Relaxed surfaces of PdNi3Si4 (Pm)

Miller indices refer to the conventional cell with roughly a = 5.2 Å, b = 3.4 Å, c = 5.7 Å, beta = 90.3°. A slab's termination, or an adsorbate's site, needn't be the most stable one. Unless it was free, the lattice is the bulk crystal's, which may come from another functional.

A (011) slab (12 Ni, 4 Pd and 16 Si atoms), relaxed in r2SCAN with the first 12 atoms held:
32
Lattice="5.2573 0 0 0.0273 6.6446 0 0 0 24.9472" pbc="T T F"
Pd 5.25 3.399 10.845
Ni 2.691 0.093 10.854
Ni 0.028 0.654 11.182
Ni 2.625 4.027 11.212
Si 3.503 1.982 11.959
Si 4.306 5.398 12.014
Si 1.731 0.323 12.933
Si 1.031 3.777 13.01
Pd 5.25 1.704 13.741
Ni 2.718 5.043 13.751
Ni 2.625 2.332 14.108
Ni 0.055 5.603 14.079
Si 1.811 3.468 7.281
Si 0.977 0.287 7.377
Pd 0.032 4.846 8.021
Ni 2.662 1.541 8.145
Ni 0.101 2.163 8.356
Ni 2.601 5.547 8.399
Si 3.552 3.512 9.001
Si 4.302 0.26 9.054
Si 1.714 2.014 10.093
Si 1.041 5.46 10.122
Si 3.549 0.29 14.821
Si 4.278 3.709 14.847
Si 1.738 5.471 15.888
Si 1.026 2.264 15.972
Ni 2.733 3.55 16.583
Pd 5.233 0.214 16.691
Ni 2.665 0.885 16.789
Ni 5.256 4.186 16.787
Si 4.32 2.287 17.592
Si 3.495 5.491 17.639

A (111) slab (15 Ni, 5 Pd and 20 Si atoms), relaxed in r2SCAN with the first 12 atoms held:
40
Lattice="6.2372 0 0 1.8288 6.3881 0 0 0 26.7036" pbc="T T F"
Si 5.436 5.84 11.191
Ni 3.194 6.106 11.945
Ni 2.213 3.566 12.219
Si 6.203 3.943 13.024
Pd 4.425 2.291 13.167
Si 5.89 0.443 13.301
Si 2.049 1.49 13.301
Ni 5.381 6.074 13.484
Si 3.63 4.594 13.731
Ni 7.625 4.859 14.485
Ni 6.644 2.32 14.759
Si 4.398 2.697 15.564
Ni 5.518 5.751 7.712
Si 3.389 6.334 7.953
Si 5.596 3.562 8.062
Pd 1.641 4.627 8.195
Si 3.27 2.897 8.253
Ni 0.967 2.027 8.518
Si 5.371 0.639 8.57
Ni 3.128 0.954 9.458
Ni 4 4.797 9.672
Si 1.779 5.178 10.481
Pd 6.209 3.543 10.626
Si 1.442 1.696 10.786
Si 3.851 2.736 10.752
Ni 5.357 0.924 10.937
Pd 2.618 1.057 15.699
Si 0.27 0.24 15.854
Si 5.933 5.614 15.881
Ni 3.59 4.842 16.034
Si 1.834 3.356 16.225
Ni 5.84 3.631 16.996
Ni 4.875 1.074 17.224
Si 2.676 1.562 18.159
Pd 2.659 6.381 18.252
Ni 2.012 3.789 18.381
Si 6.606 5.423 18.413
Si 4.279 4.729 18.504
Si 6.554 2.281 18.798
Ni 4.379 2.643 19.059

A (001) slab (18 Ni, 6 Pd and 24 Si atoms), relaxed in r2SCAN with the first 22 atoms held:
48
Lattice="5.2573 0 0 0 6.7121 0 0 0 30.5448" pbc="T T F"
Ni 0.028 1.678 11.336
Ni 0.028 5.034 11.336
Si 1.731 0 11.935
Si 1.731 3.356 11.935
Si 3.503 1.678 12.875
Si 3.503 5.034 12.875
Pd 5.25 0 13.535
Pd 5.25 3.356 13.535
Ni 2.625 0 14.262
Ni 2.625 3.356 14.262
Si 1.031 1.678 14.955
Si 1.031 5.034 14.955
Si 4.306 0 15.851
Si 4.306 3.356 15.851
Ni 2.718 1.678 16.421
Ni 2.718 5.034 16.421
Ni 0.055 1.678 17.071
Ni 0.055 5.034 17.071
Si 1.758 0 17.67
Si 1.758 3.356 17.67
Si 3.53 1.678 18.61
Si 3.53 5.034 18.61
Si 3.694 5.037 7.247
Si 3.138 1.68 7.601
Pd 5.097 0.193 7.837
Pd 5.098 3.167 7.838
Ni 2.557 3.615 8.603
Ni 2.557 6.458 8.607
Si 1.137 1.68 9.143
Si 0.835 5.036 9.148
Si 4.252 3.385 10.137
Si 4.254 6.683 10.137
Ni 2.709 1.677 10.69
Ni 2.645 5.034 10.733
Pd 0.023 0.008 19.284
Pd 0.019 3.346 19.318
Ni 2.626 3.366 19.949
Ni 2.68 6.706 19.963
Si 1.185 1.65 20.643
Si 1.162 5.061 20.639
Si 4.019 3.345 21.737
Si 4.476 6.702 21.671
Ni 2.736 1.345 22.276
Ni 2.733 5.339 22.256
Ni 0.207 1.911 22.667
Ni 0.206 4.779 22.67
Si 1.933 3.345 23.019
Si 1.209 6.698 23.334

A (11-1) slab (15 Ni, 5 Pd and 20 Si atoms), relaxed in r2SCAN with the first 12 atoms held:
40
Lattice="6.2372 0 0 -1.7828 6.401 0 0 0 26.6784" pbc="T T F"
Si 4.085 5.022 11.223
Ni 1.746 4.706 11.935
Pd 2.597 0.896 12.209
Si 0.221 0.515 12.927
Ni 4.816 2.176 13.155
Si 2.569 3.044 13.346
Si -0.005 4.001 13.259
Ni 3.991 4.761 13.507
Si 2.279 6.279 13.757
Ni -0.06 5.963 14.47
Pd 0.791 2.152 14.743
Si 4.652 1.771 15.461
Pd 4.12 5.042 7.397
Si 1.823 4.528 7.828
Si -0.186 0.853 8.152
Si 3.584 1.517 8.218
Ni 0.217 6.216 8.276
Ni 1.379 2.389 8.508
Si -0.433 3.867 8.594
Ni 3.543 3.469 9.429
Pd 2.588 6.049 9.701
Si 0.238 5.652 10.424
Ni 0.381 0.908 10.607
Si 1.793 2.746 10.725
Si 4.379 1.794 10.796
Ni -0.442 3.505 10.964
Ni 3.008 3.412 15.713
Si 4.437 5.227 15.814
Si 0.774 4.301 15.862
Ni 2.196 6.013 16.06
Si 2.259 1.132 16.264
Ni -0.065 0.782 16.99
Pd 5.272 3.384 17.232
Si 2.966 2.929 18.132
Ni 1.25 4.469 18.129
Ni 2.389 0.66 18.399
Si -1.005 5.497 18.439
Si 2.807 6.025 18.455
Si 0.668 2.24 18.782
Ni 4.685 1.723 19.066
